Relaxed structures: In0.4375Ga0.5625As0.625P0.375/Al0.3125Ga0.6875As on GaAs(001)

Each layer is strained to the substrate's lattice, and an alloy is one quasirandom cell.

A superlattice of the two layers (Al9As37Ga27In12P11), relaxed in r2SCAN:
96
Lattice="7.9917 0 0 0 7.9917 0 0 0 34.5758" pbc="T T T"
In 4.022 0.035 0.796
In 7.963 0.04 0.757
Ga 3.992 3.944 0.79
In 0.007 3.956 0.787
P 2.097 3.898 2.22
P 5.895 3.908 2.198
P 6.01 0.104 2.333
As 1.979 0.095 2.376
Ga 6.005 2.049 3.66
Ga 1.986 2.096 3.75
In 5.99 5.962 3.684
In 1.996 5.9 3.758
P 7.954 2.132 5.032
As 4.035 2.026 5.139
P 7.963 5.873 5.233
As 4.019 5.99 5.347
In 7.963 0.056 6.528
Ga 4.023 0.065 6.618
Ga 7.914 3.949 6.567
Ga 4.063 3.95 6.654
As 1.978 3.902 7.924
As 2.082 0.105 8.041
P 6.002 3.972 8.018
As 5.908 0.002 8.137
Ga 5.969 2.077 9.439
Ga 2.033 2.047 9.471
Ga 5.956 5.891 9.454
In 2.03 5.959 9.501
As 7.986 2.024 10.779
As 4.012 2.124 10.908
As 7.876 5.975 10.927
As 4.104 5.856 11.062
In 7.92 0.063 12.444
In 4.067 0.05 12.464
In 7.981 3.938 12.505
Ga 4.02 3.925 12.561
P 2.079 3.891 13.94
As 1.987 0.093 13.998
P 5.923 3.877 13.978
P 6.005 0.119 14.062
Ga 6.023 2.022 15.439
Ga 1.972 2.053 15.432
In 1.981 5.932 15.428
In 6.013 5.974 15.404
P 0.003 2.029 16.807
As 3.995 2.005 16.843
As 4.002 5.985 17.016
P 7.987 5.978 16.974
Al 0.005 0.036 18.183
Al 7.986 3.969 18.22
Al 3.995 0.038 18.306
Ga 4.001 3.951 18.327
As 1.97 0.026 19.66
As 6.026 0.03 19.655
As 1.971 3.974 19.677
As 6.024 3.969 19.686
Ga 1.985 1.997 21.106
Al 6.008 1.991 21.107
Ga 1.986 5.998 21.061
Ga 6.007 6 21.057
As -0.001 1.997 22.523
As 3.997 1.995 22.496
As -0.001 5.996 22.491
As 3.998 5.997 22.467
Ga 0.002 4.003 23.912
Ga 3.994 4.002 23.898
Ga 0.002 7.985 23.914
Ga 3.994 7.986 23.9
As 1.999 3.998 25.319
As 5.993 3.998 25.318
As 2.001 7.99 25.317
As 5.991 7.989 25.315
Al 1.995 1.996 26.728
Ga 5.994 1.996 26.73
Ga 1.996 5.996 26.724
Ga 5.995 5.995 26.727
As 3.992 1.991 28.138
As 0.002 6.004 28.144
As 3.994 6 28.128
As 0.003 1.986 28.156
Ga 3.994 4.004 29.528
Al 7.99 4.003 29.539
Al 4 7.984 29.55
Al 7.987 7.982 29.586
As 2.003 4.008 30.944
As 5.987 4.002 30.935
As 2.021 7.976 30.979
As 5.97 7.975 30.987
Al 5.967 2.017 32.349
Ga 2.026 2.012 32.353
Ga 2.027 5.975 32.406
Ga 5.965 5.961 32.401
As 7.988 2.009 33.676
As 4 2.084 33.789
As 7.99 5.984 33.76
As 3.997 5.898 33.875
